Relaxed structures: amorphous SiO2/HfO2 with an oxide layer of 75% Mg and 25% Hg

Each slab has the added oxide between SiO2 below and HfO2 above. Learned potentials melted, quenched and relaxed it. DFT then relaxed only its middle, for up to 12 steps.

A slab (Hf24Hg2Mg6O104Si24), relaxed in r2SCAN:
160
Lattice="10.5 0 0 0 10.5 0 0 0 28" pbc="T T F"
O 3.696 0.195 5.122
O 1.957 2.213 5.159
O 0.95 10.071 5.208
O 6.264 9.827 5.322
O 7.103 7.134 5.495
O 8.821 9.131 5.505
Si 2.177 0.62 5.582
O 6.562 4.452 5.59
O 9.173 5.46 5.585
O 1.336 4.87 5.676
O 0.394 7.495 5.837
O 3.919 3.954 5.934
Si 7.304 8.705 5.95
Si 5.102 0.3 5.978
Si 2.313 3.588 6.026
Si 7.601 5.665 6.032
Si 10.387 9.056 5.993
O 5.554 1.892 6.098
Si 0.138 5.901 6.186
Si 5.445 3.518 6.392
O 2.238 0.575 7.19
O 10.259 9.547 7.535
O 4.855 10.169 7.462
O 2.057 3.175 7.573
O 6.982 8.707 7.563
O 7.612 5.646 7.654
O 0.058 5.784 7.801
O 5.776 3.847 7.982
Si 1.889 1.726 8.258
Si 5.565 8.991 8.328
O 4.657 7.613 8.367
O 0.335 1.472 8.654
Si 6.919 4.729 8.786
Si 10.296 10.442 8.864
Si 0.333 5.616 9.368
O 8.856 0.29 9.537
O 2.853 1.544 9.511
O 3.694 5.482 9.561
O 6.194 5.891 9.65
Si 4.759 6.695 9.747
O 0.755 7.106 9.651
O 5.822 9.56 9.829
O 7.589 3.77 9.871
O 1.385 4.498 9.939
O 0.822 9.717 9.913
O 9.556 5.261 10.296
O 3.069 8.243 10.35
Si 1.509 8.285 10.415
Si 2.818 4.705 10.644
Si 8.686 0.985 11.011
Si 3.141 1.736 11.079
Si 8.641 4.177 11.051
O 3.46 3.345 11.245
Si 5.791 10.433 11.18
O 7.105 0.877 11.297
O 9.126 2.619 11.325
O 4.503 0.902 11.399
O 4.999 7.048 11.365
O 2.769 5.728 11.947
O 9.761 0.346 11.99
O 1.925 1.329 12.05
O 0.88 8.174 11.955
O 7.979 5.031 12.342
Mg 1.021 10.073 12.314
O 5.864 9.418 12.46
Si 4.087 6.586 12.583
Mg 0.107 2.087 12.71
O 0.297 4.021 12.901
Mg 1.456 6.729 13.04
Mg 6.293 4.358 13.255
Hg 8.634 6.75 13.425
O 4.863 5.564 13.552
O 3.261 7.553 13.615
O 6.882 2.688 13.767
Si 5.66 9.658 14.036
O 1.487 9.802 14.244
O 4.158 10.247 14.31
O 9.776 1.226 14.42
Si 0.643 4.251 14.437
Hg 4.19 1.792 14.499
O 6.899 0.035 14.624
O 1.535 5.602 14.604
O 9.033 8.404 14.64
O 5.809 8.386 15.029
Hf 7.932 1.754 15.05
O 1.582 3.083 15.098
Mg 3.516 5.292 15.117
O 9.66 4.224 15.241
O 4.542 3.599 15.381
Hf 2.868 8.644 15.371
Hf 10.427 9.982 15.423
Hf 7.598 8.941 16.12
O 1.15 8.313 16.244
O 8.474 0.331 16.513
O 3.738 6.722 16.503
O 0.796 0.757 16.712
O 6.698 2.165 16.746
Si 9.64 4.585 16.872
O 10.368 6.008 16.932
O 7.086 7.166 16.857
O 3.477 1.518 17.022
Hf 1.698 2.639 17.047
O 3.735 9.341 17.044
Mg 5.214 8.02 17.15
Hf 4.934 3.005 17.317
O 8.135 4.562 17.41
O 9.634 9.133 17.543
O 0.015 3.459 17.608
O 3.015 4.087 17.628
O 6.422 9.601 17.659
Hf 0.26 7.507 18.077
Hf 7.105 0.823 18.268
O 5.474 4.645 18.254
Hf 3.639 5.844 18.401
Hf 7.175 5.961 18.427
Hf 3.21 0.103 18.504
Hf 0.005 0.257 18.511
O 1.565 9.477 18.764
O 1.737 1.573 18.933
O 5.282 1.585 18.896
O 1.96 6.813 18.922
O 5.276 7.06 18.906
O 8.876 1.416 18.975
O 8.885 6.964 18.976
O 0.081 0.414 20.586
O 3.578 0.414 20.585
O 7.083 0.414 20.585
O 0.083 5.663 20.584
O 3.586 5.665 20.585
O 7.087 5.664 20.582
O 0.086 2.942 20.783
O 3.587 2.942 20.785
O 7.088 2.943 20.782
O 0.086 8.192 20.78
O 3.586 8.193 20.779
O 7.084 8.192 20.777
Hf 1.835 1.83 21.071
Hf 5.338 1.832 21.07
Hf 8.836 1.829 21.071
Hf 1.836 7.081 21.067
Hf 5.335 7.08 21.065
Hf 8.835 7.08 21.064
Hf 0.086 4.416 22.171
Hf 3.587 4.416 22.172
Hf 7.088 4.419 22.17
Hf 0.084 9.666 22.17
Hf 3.584 9.667 22.17
Hf 7.084 9.665 22.169
O 1.833 0.461 22.544
O 5.332 0.463 22.541
O 8.834 0.463 22.546
O 1.837 5.711 22.54
O 5.338 5.712 22.539
O 8.835 5.715 22.543
O 1.835 3.27 22.599
O 5.339 3.272 22.596
O 8.837 3.273 22.596
O 1.835 8.521 22.592
O 5.335 8.52 22.593
O 8.833 8.521 22.589

A slab (Hf24Hg2Mg6O104Si24), relaxed in r2SCAN:
160
Lattice="10.5 0 0 0 10.5 0 0 0 29" pbc="T T F"
O 8.274 3.358 5.496
O 6.327 1.685 5.577
O 5.627 4.313 5.811
O 10.084 5.055 5.905
O 4.597 10.316 5.937
O 1.891 0.118 6.036
Si 6.782 3.162 6.068
O 0.167 2.249 6.21
O 9.786 10.264 6.337
Si 9.652 3.538 6.352
O 1.067 7.062 6.358
O 9.02 7.674 6.377
O 7.184 9.766 6.44
Si 5.993 0.391 6.505
O 3.271 8.268 6.577
Si 0.534 0.724 6.74
O 3.303 5.57 6.653
Si 10.114 6.482 6.716
Si 3.222 9.884 6.658
Si 8.67 9.215 6.868
Si 4.653 4.762 7.077
Si 2.508 6.942 7.07
O 6.888 3.154 7.696
O 4.352 3.371 7.914
O 9.363 3.619 7.935
O 5.704 0.952 8.029
O 5.41 5.811 8.043
O 3.261 10.345 8.21
O 9.987 6.098 8.308
O 0.81 0.624 8.369
Si 5.638 2.513 8.502
O 8.748 9.251 8.49
O 2.224 7.022 8.662
Si 9.175 4.836 8.974
O 6.569 7.898 8.987
O 7.698 5.417 9.238
Si 6.348 6.304 9.243
Si 2.168 0.381 9.259
Si 7.926 8.625 9.696
Mg 0.681 7.19 9.756
O 2.515 1.704 10.126
O 5.666 2.58 10.121
O 2.015 9.648 10.338
O 9.817 4.376 10.361
O 8.977 7.749 10.524
O 7.373 9.922 10.509
O 4.661 10.147 10.703
O 5.7 6.092 10.755
O 3.683 7.688 11.07
Si 3.346 9.241 11.166
Mg 4.682 1.594 11.488
O 1.602 3.729 11.469
O 0.604 6.329 11.528
Si 6.13 9.863 11.5
Si 1.788 2.134 11.567
Si 0.322 4.749 11.599
Si 4.994 7.101 11.843
O 0.464 1.293 11.908
Hg 6.599 3.803 12.06
O 6.037 8.354 12.071
Mg 9.626 7.635 12.374
O 6.132 0.559 12.547
O 2.986 1.653 12.575
O 3.201 9.615 12.72
O 10.192 9.375 12.947
O 10.106 4.301 12.967
Si 10.468 0.402 13.219
O 4.598 6.614 13.319
O 8.663 6.426 13.595
Si 2.984 0.313 13.843
O 9.262 1.172 13.983
O 1.335 0.518 14.218
Si 9.529 5.192 14.202
Hg 6.519 5.47 14.154
Mg 6.323 0.415 14.49
O 4.273 1.069 14.524
Mg 4.009 7.916 14.765
O 0.249 5.866 15.032
O 8.606 4.205 15.111
O 3.029 9.596 15.053
O 5.802 9.145 15.156
O 3.266 3.543 15.349
O 6.547 2.177 15.498
O 0.505 2.965 15.465
Hf 9.151 2.246 15.684
Hf 4.691 2.299 16.087
Si 1.898 3.295 16.129
O 6.219 6.685 16.055
Hf 1.427 9.782 16.204
O 2.545 7.416 16.324
Si 6.269 8.294 16.438
O 10.483 0.567 16.652
O 8.075 0.662 16.701
Hf 0.696 6.472 16.828
O 10.47 8.411 16.768
O 2.42 1.973 17.109
O 1.71 4.518 17.176
Mg 7.813 6.38 17.222
O 7.742 8.397 17.159
O 5.14 0.891 17.512
O 8.696 2.993 17.649
O 5.59 3.46 17.591
O 5.136 8.52 17.617
Hf 9.181 9.828 17.73
O 9.559 5.728 17.781
Hf 6.968 1.827 17.948
O 2.404 9.686 17.953
Hf 3.28 7.557 18.217
O 1.41 2.342 18.515
O 4.065 5.81 18.637
O 1.613 6.521 18.776
O 7.207 5.632 18.927
O 7.086 0.144 19.106
Hf 8.861 4.344 19.111
Hf 5.092 10.118 19.129
Hf 2.1 4.497 19.189
Hf 5.497 4.572 19.215
O 10.466 9.988 19.247
Hf 1.789 0.418 19.421
O 7.138 3.17 19.713
O 3.682 0.779 19.797
O 3.714 3.534 19.774
O 0.258 3.719 19.767
O 3.842 8.568 19.829
O 1.935 4.638 21.377
O 5.437 4.642 21.378
O 8.928 4.643 21.379
O 1.935 9.887 21.372
O 5.436 9.891 21.374
O 8.927 9.891 21.373
O 1.939 2.112 21.568
O 5.44 2.114 21.573
O 8.938 2.115 21.571
O 1.938 7.361 21.57
O 5.438 7.363 21.574
O 8.937 7.364 21.572
Hf 0.189 3.227 21.86
Hf 3.689 3.227 21.859
Hf 7.188 3.232 21.862
Hf 0.188 8.475 21.855
Hf 3.69 8.476 21.857
Hf 7.187 8.481 21.859
Hf 1.938 0.64 22.955
Hf 5.439 0.641 22.959
Hf 8.937 0.642 22.958
Hf 1.938 5.89 22.96
Hf 5.439 5.891 22.963
Hf 8.937 5.893 22.963
O 0.187 4.597 23.331
O 3.688 4.596 23.333
O 7.186 4.598 23.341
O 0.186 9.846 23.325
O 3.687 9.845 23.328
O 7.186 9.847 23.335
O 0.19 1.787 23.384
O 3.688 1.786 23.385
O 7.189 1.789 23.386
O 0.189 7.038 23.385
O 3.687 7.038 23.387
O 7.189 7.04 23.388

A slab (Hf24Hg2Mg6O104Si24), relaxed in r2SCAN:
160
Lattice="10.5 0 0 0 10.5 0 0 0 29" pbc="T T F"
O 10.432 10.447 5.433
O 2.629 0.649 5.534
O 0.204 5.222 5.531
O 7.85 9.579 5.556
O 0.784 2.546 5.711
O 2.8 4.302 5.651
O 8.093 5.905 5.722
O 5.471 4.987 5.763
O 6.049 7.687 5.915
O 9.876 7.841 5.885
O 5.212 10.276 5.93
Si 1.084 0.961 6.015
Si 1.238 4.073 6.112
Si 9.383 9.387 6.126
O 4.524 2.376 6.246
Si 6.55 6.152 6.229
Si 9.622 6.257 6.232
Si 4.257 4.004 6.346
Si 6.425 9.243 6.314
Si 4.026 0.804 6.402
O 1.032 0.646 7.602
O 1.184 4.244 7.724
O 9.28 9.691 7.731
O 6.723 6.075 7.824
O 3.598 0.367 7.936
O 4.113 4.438 7.903
O 9.85 6.064 7.85
O 6.734 9.429 7.916
Si 2.177 0.593 8.725
Si 0.467 5.274 8.744
Si 8.024 10.09 8.68
O 7.815 1.216 8.77
O 5.628 2.714 9.05
O 1.4 6.618 9.227
O 1.901 9.503 9.227
Si 4.605 3.912 9.324
Si 6.321 6.303 9.377
O 5.439 7.617 9.725
Si 6.917 2.087 9.822
O 1.884 1.643 9.876
O 10.453 4.473 10.009
O 5.406 5.116 9.984
Si 1.646 8.088 9.954
O 8.354 9.363 10.098
O 3.483 3.521 10.376
O 7.603 6.095 10.374
O 7.638 3.382 10.494
O 2.986 7.915 10.89
O 0.294 8.33 10.891
O 3.982 0.904 11.032
O 6.536 1.001 10.952
Si 2.914 2.134 11.059
Si 4.594 7.893 11.103
Si 7.644 4.771 11.332
Si 9.414 9.165 11.317
Si 10.447 4.209 11.612
O 5.224 9.255 11.72
Si 5.301 0.375 11.787
O 10.366 2.633 11.835
O 9.831 0.098 11.897
O 9.037 4.868 12.157
O 4.803 6.691 12.165
O 1.094 5.039 12.373
O 2.487 2.472 12.517
O 8.816 8.198 12.508
O 6.603 4.749 12.622
Si 9.718 1.463 12.794
Hg 0.127 7.048 13.082
O 8.254 1.871 13.236
Mg 2.612 4.212 13.243
O 5.453 0.877 13.332
Si 5.466 5.763 13.319
O 4.337 4.823 13.989
O 0.203 1.274 14.09
Mg 7.721 3.381 14.221
Mg 7.825 7.962 14.235
O 6.19 6.756 14.352
Hg 2.608 8.341 14.588
O 4.322 9.429 14.605
Si 5.595 10.482 14.682
O 1.355 6.779 14.799
O 6.888 9.51 14.851
O 2.314 3.468 15.052
O 9.545 3.823 15.124
Hf 0.577 2.613 15.432
Mg 5.312 7.974 15.613
O 6.354 3.502 15.672
Mg 9.867 5.7 15.813
O 8.588 7.205 15.837
Hf 4.171 3.565 15.912
O 5.712 0.786 16.079
O 3.768 7.844 16.781
O 0.649 1.52 17.091
O 3.629 2.107 17.087
O 3.624 5.005 17.115
O 0.77 5.335 17.142
O 6.212 8.505 17.242
O 8.688 5.149 17.319
O 1.221 8.557 17.337
Hf 7.151 10.433 17.292
O 8.313 1.585 17.436
Hf 7.393 3.588 17.453
Hf 2.265 6.698 17.523
Mg 1.922 10.469 17.635
Hf 7.625 6.972 17.707
O 6.281 5.403 17.772
O 8.688 9.232 17.875
O 5.832 3.065 18.569
O 3.6 10.263 18.626
Hf 4.734 8.499 18.71
Hf 10.056 1.835 18.804
Hf 10.123 5.064 18.831
Hf 10.319 8.558 18.774
Hf 4.37 1.715 18.929
Hf 4.644 4.925 18.976
O 6.225 0.119 19.086
O 8.806 3.424 19.063
O 3.653 6.788 19.059
O 9.076 6.904 19.08
O 1.039 6.822 19.225
O 0.62 10.45 19.247
O 0.803 3.335 19.26
O 3.503 3.38 19.542
O 6.37 7.314 19.491
O 4.868 8.915 20.746
O 10.203 1.569 20.927
O 10.332 5.194 20.928
O 5.053 5.307 20.921
O 10.275 8.631 20.932
O 2.283 8.695 21
O 2.3 1.577 21.145
O 5.095 1.729 21.057
O 2.36 5.233 21.059
Hf 1.46 3.441 21.287
O 7.555 4.933 21.349
Hf 1.253 6.895 21.305
Hf 6.286 10.39 21.293
Hf 1.171 10.391 21.369
Hf 6.496 6.76 21.476
O 7.531 8.785 21.52
O 7.605 1.301 21.945
Hf 6.407 3.238 22.435
Hf 3.77 8.668 22.414
Hf 9.134 5.119 22.533
Hf 3.889 5.369 22.568
Hf 9.192 8.46 22.57
Hf 3.822 1.481 22.666
Hf 9.367 1.781 22.666
O 3.046 3.446 22.737
O 0.13 3.444 22.812
O 5.118 7.197 22.85
O 10.44 6.871 22.875
O 2.626 6.986 22.903
O 5.065 10.204 22.862
O 8 6.811 22.993
O 2.515 10.328 22.976
O 10.038 10.356 23.018
O 8.217 3.391 23.375
O 5.578 4.724 23.354
O 5.347 2.172 23.674

A slab (Hf24Hg2Mg6O104Si24), relaxed in r2SCAN:
160
Lattice="10.5 0 0 0 10.5 0 0 0 28" pbc="T T F"
O 8.019 7.15 5.055
O 6.321 9.27 5.16
O 5.318 6.712 5.307
O 4.869 4.063 5.448
O 8.17 0.663 5.51
Si 6.573 7.713 5.633
O 5.598 1.404 5.682
O 0.346 6.641 5.702
Si 6.651 0.181 5.947
O 3.066 2.214 5.86
Si 4.449 5.534 6.048
O 2.818 5.676 5.954
O 0.367 1.914 6.098
Si 9.285 6.987 6.094
Si 4.62 2.615 6.18
O 8.524 3.012 6.279
Si 9.27 1.555 6.375
O 1.88 10.378 6.425
Si 1.857 1.486 6.657
Si 1.638 6.504 6.704
O 9.398 8.479 6.746
O 8.886 5.684 6.976
O 2.342 7.92 7.024
O 6.735 7.722 7.253
Si 8.494 4.187 7.392
O 6.513 10.289 7.545
O 4.791 5.529 7.643
O 9.37 0.597 7.699
Si 1.972 9.331 7.659
O 4.869 2.918 7.782
Si 9.541 9.507 8.002
O 7.057 4.287 8.092
O 2.27 1.735 8.245
O 1.124 5.967 8.171
O 9.59 3.572 8.42
Si 5.484 4.293 8.437
Si 6.81 8.898 8.363
O 0.569 9.319 8.495
O 3.149 9.835 8.651
O 8.338 8.963 8.979
Si 2.931 0.777 9.392
O 5.77 8.601 9.537
Si 1.373 5.915 9.809
Si 9.971 3.635 9.995
O 5.206 4.423 10.002
O 4.254 1.254 10.164
O 0.849 4.409 10.159
O 2.983 5.859 10.196
O 1.807 0.712 10.539
O 10.118 2.195 10.671
O 0.571 6.998 10.651
O 9.811 10.081 10.846
O 8.803 4.444 10.891
Si 3.936 4.844 11.021
Si 0.27 0.774 11.074
Mg 9.621 8.22 11.229
Si 5.654 8.789 11.154
Si 5.268 1.242 11.458
O 6.322 2.38 11.454
O 6.008 10.319 11.51
Mg 6.674 4.167 11.576
O 4.059 8.582 11.591
O 3.155 3.682 11.739
O 6.688 7.856 11.911
O 5.069 5.425 12.13
Si 9.156 5.009 12.431
O 9.081 6.635 12.506
O 0.801 0.895 12.688
Mg 2.434 2.225 12.697
O 4.29 1.28 12.856
O 0.138 4.746 12.994
O 0.151 8.704 13.014
O 2.462 7.034 13.141
Si 3.424 8.326 13.055
O 7.922 4.312 13.239
Hf 0.496 6.717 13.468
Si 0.858 10.012 13.625
Mg 6.397 7.321 13.69
O 2.498 9.605 13.723
Hg 4.235 5.257 13.961
O 4.634 8.23 14.142
Si 4.586 1.778 14.439
O 5.797 2.842 14.394
O 3.139 2.565 14.675
O 0.166 0.005 14.956
O 6.841 6.03 15.077
Hf 7.264 3.896 15.177
O 10.475 6.657 15.316
O 4.841 0.603 15.513
Mg 3.745 9.473 15.465
O 0.488 3.028 15.621
O 3.271 5.33 15.681
O 8.166 2.357 16.117
Hf 2.188 3.703 16.199
Hf 10.075 1.351 16.287
O 2.52 8.504 16.628
O 5.783 4.275 16.703
O 8.47 4.88 16.831
O 5.052 7.285 17
O 8.687 10.456 16.995
Hf 6.711 6.181 17.095
O 1.334 0.708 17.18
Hf 10.072 6.268 17.25
Mg 7.047 1.026 17.307
O 1.422 5.376 17.279
Hf 3.1 6.609 17.448
O 8.124 7.494 17.6
O 3.056 2.883 17.872
O 0.04 8.021 18.125
O 10.165 2.466 18.266
Hf 1.693 9.233 18.368
Hf 5.104 3.742 18.522
Hg 5.22 8.749 18.546
Hf 8.792 9.214 18.5
O 6.777 2.522 18.572
Hf 8.557 3.678 18.555
Hf 1.58 1.798 18.787
O 3.803 5.265 18.819
O 6.883 10.167 18.892
O 6.714 5.139 18.965
O 9.867 5.189 19.006
O 2.949 7.82 19.012
O 2.961 0.247 19.078
O 10.428 10.392 19.116
O 1.509 3.881 20.669
O 5.005 3.882 20.672
O 8.514 3.885 20.672
O 1.504 9.132 20.664
O 5.014 9.133 20.665
O 8.509 9.134 20.664
O 1.513 1.16 20.852
O 5.007 1.161 20.858
O 8.51 1.16 20.858
O 1.51 6.406 20.862
O 5.009 6.408 20.86
O 8.508 6.409 20.86
Hf 3.259 0.043 21.143
Hf 6.759 0.043 21.146
Hf 10.261 0.041 21.145
Hf 3.259 5.289 21.155
Hf 6.758 5.293 21.152
Hf 10.259 5.29 21.154
Hf 1.509 7.876 22.249
Hf 5.01 7.877 22.249
Hf 8.509 7.88 22.249
Hf 1.512 2.625 22.25
Hf 5.008 2.626 22.253
Hf 8.512 2.626 22.251
O 3.255 3.916 22.628
O 6.759 3.919 22.623
O 10.264 3.918 22.629
O 3.257 9.167 22.611
O 6.761 9.172 22.621
O 10.258 9.17 22.62
O 3.259 1.473 22.678
O 6.759 1.479 22.674
O 10.263 1.476 22.671
O 3.261 6.726 22.68
O 6.758 6.729 22.678
O 10.257 6.729 22.677

A slab (Hf24Hg2Mg6O104Si24), relaxed in r2SCAN:
160
Lattice="10.5 0 0 0 10.5 0 0 0 28" pbc="T T F"
O 5.676 0.878 5.112
O 5.989 3.707 5.245
O 4.788 8.552 5.328
O 7.83 5.786 5.52
O 5.156 6.067 5.875
Si 5.198 10.013 5.931
Si 5.959 2.256 5.995
Si 6.423 5.077 6.021
O -0.001 6.681 5.967
O 2.629 6.923 6.007
Si 4.192 7.309 6.234
O 2.158 2.069 6.389
O 1.403 4.589 6.384
Si 8.938 6.659 6.375
O 8.448 8.192 6.368
O 8.978 0.225 6.603
O 7.445 2.252 6.618
O 3.774 10.405 6.601
Si 1.363 6.176 6.707
O 10.113 2.678 6.91
O 6.44 9.789 6.953
O 4.737 2.256 7.095
Si 1.163 3.161 7.07
Si 3.377 1.341 7.184
Si 8.837 1.728 7.215
Si 8.029 9.513 7.16
O 6.666 4.734 7.615
O 4.245 7.67 7.832
O 8.926 6.031 7.885
O 1.363 6.406 8.335
O 6.693 7.176 8.456
O 1.645 3.34 8.626
Si 7.486 5.762 8.569
O 2.813 1.052 8.682
O 8.643 1.626 8.823
O 8.263 9.516 8.771
Si 5.213 7.354 9.072
O 0.156 0.282 9.387
Si 9.08 0.246 9.505
O 1.367 8.815 9.511
Si 2.432 2.327 9.629
Si 1.251 7.232 9.719
O 5.005 5.892 9.803
O 3.757 3.082 10.083
O 7.51 5.341 10.126
O 4.894 8.387 10.299
Si 1.452 10.296 10.368
O 10.432 6.76 10.557
O 2.564 6.98 10.698
O 1.753 1.447 10.788
Si 6.061 5.314 10.943
O 8.699 0.276 11.134
Si 3.502 8.205 11.147
O 2.93 9.732 11.156
Si 4.647 2.714 11.403
O 5.851 3.787 11.367
O 5.203 1.256 11.551
O 0.568 10.055 11.792
Si 9.854 6.479 12.053
O 5.873 6.26 12.217
Si 9.884 0.578 12.297
O 9.685 4.868 12.341
O 8.496 7.381 12.306
Mg 7.933 9.256 12.335
Mg 4.622 10.291 12.53
O 3.588 3.066 12.605
O 10.07 2.127 12.721
O 3.782 8.116 12.779
O 0.415 7.067 13.129
Si 10.034 3.67 13.419
Mg 0.964 8.911 13.416
O 6.419 9.757 13.379
O 9.379 10.091 13.496
Hg 6.829 7.049 13.922
O 1.001 4.063 14.066
O 3.115 5.769 14.062
Si 3.549 7.311 14.207
Hf 3.149 3.744 14.297
O 1.425 0.021 14.388
O 4.202 0.302 14.425
O 8.953 3.675 14.595
Mg 1.032 6.03 14.642
O 2.2 7.951 14.903
Hf 6.355 0.415 15.048
O 4.943 3.299 15.017
Si 2.759 0.471 15.144
O 4.917 7.55 15.068
Mg 10.031 0.388 15.153
O 8.092 1.252 15.275
O 2.515 2.061 15.485
Hg 8.527 8.019 16.194
O 0.065 6.821 16.253
O 6.725 9.316 16.264
O 10.459 1.686 16.493
Hf 8.693 2.877 16.472
O 2.905 10.038 16.54
O 2.997 4.423 16.643
O 10.291 9.531 16.631
O 5.77 1.219 16.888
Hf 5.007 3.077 16.925
O 6.899 3.932 16.896
O 10.352 4.121 16.904
Hf 1.418 8.206 17.01
Hf 5.015 8.357 17.056
Hf 1.503 2.86 17.228
O 3.304 7.337 17.286
O 3.486 2.156 17.926
O 8.447 6.536 17.861
O 5.829 6.919 17.909
O 8.423 1.537 18.055
Hf 9.981 0.307 18.292
Hf 3.081 5.57 18.32
Hf 10.155 5.567 18.253
Mg 6.918 0.249 18.416
Hf 6.923 5.319 18.385
Hf 3.041 0.334 18.457
O 1.309 6.738 18.465
O 1.26 1.423 18.619
O 4.929 4.421 18.68
O 1.502 9.406 18.742
O 4.856 9.643 18.659
O 1.552 4.244 18.827
O 8.596 4.248 18.894
O 8.51 9.525 18.856
O 3.225 0.184 20.462
O 6.725 0.188 20.463
O 10.218 0.189 20.463
O 3.226 5.434 20.461
O 6.724 5.437 20.461
O 10.217 5.438 20.462
O 3.23 2.908 20.654
O 6.73 2.911 20.659
O 10.229 2.913 20.659
O 3.23 8.159 20.655
O 6.731 8.162 20.66
O 10.228 8.163 20.659
Hf 1.48 4.025 20.946
Hf 4.979 4.026 20.946
Hf 8.478 4.028 20.949
Hf 1.48 9.275 20.946
Hf 4.981 9.275 20.947
Hf 8.478 9.278 20.951
Hf 3.23 1.439 22.046
Hf 6.729 1.44 22.049
Hf 10.228 1.442 22.048
Hf 3.23 6.688 22.044
Hf 6.73 6.689 22.048
Hf 10.228 6.691 22.047
O 1.476 0.146 22.416
O 4.98 0.146 22.419
O 8.475 0.149 22.423
O 1.476 5.396 22.414
O 4.979 5.395 22.417
O 8.474 5.398 22.421
O 1.482 2.587 22.472
O 4.978 2.587 22.473
O 8.481 2.59 22.474
O 1.482 7.836 22.472
O 4.979 7.837 22.473
O 8.481 7.84 22.475

A slab (Hf24Hg2Mg6O104Si24), relaxed in r2SCAN:
160
Lattice="10.5 0 0 0 10.5 0 0 0 28" pbc="T T F"
O 1.223 1.496 5.235
O 0.797 4.043 5.227
O 8.543 4.627 5.203
O 10.306 6.548 5.225
O 3.434 2.932 5.519
O 5.775 4.204 5.464
O 0.224 9.252 5.563
Si 10.056 5 5.708
Si 1.808 2.898 5.843
Si 1.114 0.074 6.016
Si 7.151 4.893 6.027
O 6.842 6.506 6.059
O 2.092 7.518 6.056
Si 0.482 7.724 6.108
O 2.669 10.062 6.069
Si 4.738 3.371 6.421
O 4.549 8.046 6.365
Si 3.081 8.616 6.703
Si 5.918 7.465 6.997
O 5.706 2.26 7.192
O 10.038 4.964 7.339
O 0.391 0.531 7.384
O 1.788 3.089 7.481
O 7.397 4.171 7.474
O 6.677 8.809 7.478
O 8.363 1.619 7.569
O 4.088 4.281 7.618
O 0.072 7.45 7.683
Si 7.131 2.637 7.959
Si 9.507 0.617 8.191
O 1.87 5.605 8.343
O 5.611 6.534 8.289
O 2.691 8.867 8.269
O 8.942 9.605 8.296
Si 2.647 4.184 8.353
Si 0.286 5.98 8.364
Si 7.537 9.067 8.824
O 6.96 2.452 9.519
O 9.889 1.194 9.66
O 7.555 7.646 9.732
O 6.783 10.251 9.675
Si 6.166 6.644 9.824
Si 2.353 8.847 9.828
O 2.81 3.735 9.906
O 10.398 5.992 9.944
O 0.911 9.575 9.974
O 1.935 1.41 10.437
O 6.378 5.143 10.423
O 2.079 7.358 10.393
Si 6.513 1.183 10.459
Si 0.586 0.514 10.578
O 3.489 9.645 10.635
O 5.279 7.474 10.879
O 5.078 1.692 10.979
Si 1.954 2.878 11.102
Mg 4.727 3.683 11.09
Si 0.836 6.653 11.177
O 8.469 3.818 11.497
O 0.477 3.068 11.63
O 7.479 1.195 11.77
Mg 8.438 7.434 11.814
Si 7.176 4.644 11.909
O 10.317 0.396 11.991
O 10.367 7.65 11.974
O 4.084 5.631 12.123
Hf 9.235 2.174 12.233
O 1.478 5.55 12.18
O 2.997 3.374 12.281
Si 3.548 9.751 12.28
Si 4.61 7.161 12.361
O 6.058 3.679 12.576
O 7.575 5.984 12.639
O 3.375 8.158 12.662
O 2.328 0.127 12.805
O 5.013 10.238 12.814
Si 2.8 4.932 12.912
O 8.142 8.973 12.935
Mg 5.781 1.715 12.972
Mg 10.086 9.274 13.139
O 5.638 7.454 13.559
Hf 6.536 9.366 13.912
O 9.143 1.98 14.175
O 3.023 5.066 14.441
O 6.811 0.878 14.507
Hf 1.808 0.59 14.744
O 0.119 9.84 14.885
O 2.497 2.408 15.022
Si 8.064 1.556 15.35
Mg 6.412 6.518 15.27
O 3.187 9.888 15.266
O 6.728 8.508 15.638
Hf 3.115 3.889 16.168
O 7.819 2.803 16.306
Hg 9.791 4.791 16.299
O 7.882 5.623 16.43
O 8.501 0.438 16.489
O 5.133 5.636 16.481
O 4.879 2.999 16.616
O 1.257 4.577 16.565
O 1.333 0.607 16.801
Hf 10.205 9.616 16.955
O 4.938 0.243 17.119
Mg 6.489 4.085 17.089
Hf 3.055 9.634 17.222
O 1.36 8.5 17.339
O 8.891 8.241 17.419
Hf 6.344 9.291 17.478
O 4.419 8.248 17.555
O 2.833 2.793 18.041
Hg 1.381 6.442 18.107
Hf 4.697 1.846 18.286
O 9.977 2.739 18.254
Hf 4.923 6.435 18.326
Hf 8.264 1.687 18.371
Hf 8.26 6.577 18.357
Hf 1.167 1.776 18.474
O 6.547 2.65 18.594
O 10.092 0.17 18.745
O 6.58 7.772 18.654
O 6.955 0.078 18.833
O 6.612 5.302 18.802
O 3.265 5.454 18.786
O 9.924 5.601 18.826
O 3.013 0.319 18.864
O 1.34 1.394 20.486
O 4.847 1.391 20.481
O 8.352 1.391 20.481
O 1.35 6.646 20.495
O 4.856 6.645 20.486
O 8.351 6.644 20.49
O 1.347 4.12 20.684
O 4.851 4.117 20.672
O 8.35 4.116 20.681
O 1.345 9.366 20.687
O 4.846 9.365 20.68
O 8.35 9.363 20.682
Hf 3.101 5.236 20.97
Hf 6.601 5.235 20.969
Hf 10.098 5.236 20.976
Hf 3.096 10.483 20.969
Hf 6.599 10.479 20.963
Hf 10.096 10.483 20.97
Hf 1.346 2.648 22.07
Hf 4.848 2.648 22.062
Hf 8.347 2.643 22.067
Hf 1.347 7.899 22.08
Hf 4.849 7.897 22.073
Hf 8.348 7.896 22.076
O 3.096 1.356 22.437
O 6.599 1.352 22.432
O 10.094 1.353 22.443
O 3.106 6.604 22.445
O 6.599 6.601 22.446
O 3.101 3.796 22.492
O 6.595 3.793 22.493
O 10.096 3.795 22.5
O 10.097 6.603 22.452
O 3.097 9.047 22.5
O 6.598 9.045 22.496
O 10.096 9.047 22.504
